Relaxed surfaces of InGa3As4 (P-43m)

Miller indices refer to the conventional cell with roughly a = 5.9 Å. A slab's termination, or an adsorbate's site, needn't be the most stable one. Unless it was free, the lattice is the bulk crystal's, which may come from another functional.

A (110) slab (12 As, 9 Ga and 3 In atoms), relaxed in r2SCAN+rVV10 with the first 8 atoms held:
24
Lattice="5.7138 0 0 0 8.0806 0 0 0 24.5171" pbc="T T F"
As 1.483 4.04 11.21
Ga 2.857 2.02 11.287
Ga 2.857 6.06 11.287
As 1.483 0 11.363
Ga 0 0 13.307
As 4.231 1.944 13.307
In 0 4.04 13.307
As 4.231 6.137 13.307
As 1.448 0 6.84
As 1.216 4.04 7.013
Ga 2.472 2.051 7.647
Ga 2.472 6.03 7.647
In 0.086 0 9.118
Ga 0.037 4.04 9.189
As 4.264 2.095 9.273
As 4.264 5.985 9.273
As 1.504 0 15.273
Ga 2.911 2.011 15.41
As 1.516 4.04 15.429
Ga 2.911 6.07 15.41
Ga 5.323 4.04 16.912
In 5.339 0 17.029
As 4.033 2.135 17.608
As 4.033 5.946 17.608

A (100) slab (12 As, 9 Ga and 3 In atoms), relaxed in r2SCAN+rVV10:
24
Lattice="5.7138 0 0 0 5.7138 0 0 0 31.4815" pbc="T T F"
Ga 2.857 0 8.228
As 4.356 1.729 8.32
As 1.358 3.985 8.32
In 0 0 9.856
Ga 2.857 2.857 9.99
As 1.461 1.462 11.45
As 4.253 4.251 11.45
Ga 2.857 0 12.841
Ga 0 2.857 12.843
As 4.225 1.488 14.236
As 1.489 4.226 14.236
In 0 0 15.741
Ga 2.857 2.857 15.741
As 1.488 1.489 17.246
As 4.226 4.225 17.246
Ga 2.857 0 18.638
Ga 0 2.857 18.641
As 4.251 1.461 20.031
As 1.462 4.253 20.031
Ga 2.857 2.857 21.492
In 0 0 21.626
As 1.729 1.358 23.161
As 3.985 4.356 23.161
Ga 0 2.857 23.254

A (210) slab (20 As, 15 Ga and 5 In atoms), relaxed in r2SCAN+rVV10 with the first 18 atoms held:
40
Lattice="5.7138 0 0 0 12.7765 0 0 0 28.3941" pbc="T T F"
As 4.231 0.566 11.618
As 1.483 7.003 11.714
In 0 2.555 12.281
Ga 2.857 8.944 12.281
As 1.483 10.884 12.847
As 4.231 4.544 12.944
Ga 2.857 0 13.558
Ga 0 6.388 13.558
As 4.231 8.232 14.173
As 1.483 1.892 14.27
Ga 2.857 3.833 14.836
In 0 10.221 14.836
As 1.483 5.774 15.402
As 4.231 12.21 15.499
Ga 0 1.278 16.114
Ga 2.857 7.666 16.114
As 4.231 3.122 16.728
As 1.483 9.558 16.825
As 3.863 2.125 7.631
In 5.618 0.426 8.069
As 3.975 5.75 8.814
Ga 5.223 3.725 8.894
As 1.646 11.765 9.091
Ga 2.76 1.144 9.713
In 5.321 7.573 10.04
As 1.466 3.208 10.23
As 4.026 9.758 10.235
Ga 2.878 5.133 10.947
Ga 5.685 11.39 10.978
Ga 2.808 11.633 17.425
In 0.071 5.057 17.51
As 4.254 7.109 18.054
As 1.185 0.556 18.194
Ga 2.441 2.596 18.274
Ga 5.638 9.068 18.673
As 4.412 11.144 19.359
Ga 2.424 6.442 19.49
As 1.408 4.284 19.679
Ga 2.795 9.654 20.062
As 1.154 8.151 20.714

A (110) slab (20 As, 15 Ga and 5 In atoms), relaxed in r2SCAN+rVV10 with the first 16 atoms held:
40
Lattice="5.7138 0 0 0 8.0806 0 0 0 32.5977" pbc="T T F"
Ga 0 0 13.307
As 4.231 1.944 13.307
In 0 4.04 13.307
As 4.231 6.137 13.307
As 1.483 0 15.251
Ga 2.857 2.02 15.327
Ga 2.857 6.06 15.327
As 1.483 4.04 15.403
In 0 0 17.347
As 4.231 2.097 17.347
Ga 0 4.04 17.347
As 4.231 5.984 17.347
As 1.483 4.04 19.291
As 1.483 0 19.444
Ga 2.857 2.02 19.367
Ga 2.857 6.06 19.367
As 1.461 0 6.789
As 1.2 4.04 6.981
Ga 2.455 2.056 7.629
Ga 2.455 6.025 7.629
In 0.045 0 9.028
Ga 0.023 4.04 9.158
As 4.243 2.099 9.261
As 4.243 5.982 9.261
As 1.477 4.04 11.168
As 1.422 0 11.283
Ga 2.846 1.999 11.292
Ga 2.846 6.081 11.292
Ga 5.708 0 21.398
As 4.204 1.942 21.427
In 0.001 4.04 21.405
As 4.204 6.139 21.427
As 1.482 0 23.379
Ga 2.886 2.009 23.53
As 1.496 4.04 23.54
Ga 2.886 6.071 23.53
Ga 5.298 4.04 25.017
In 5.315 0 25.131
As 4.015 2.135 25.722
As 4.015 5.946 25.722
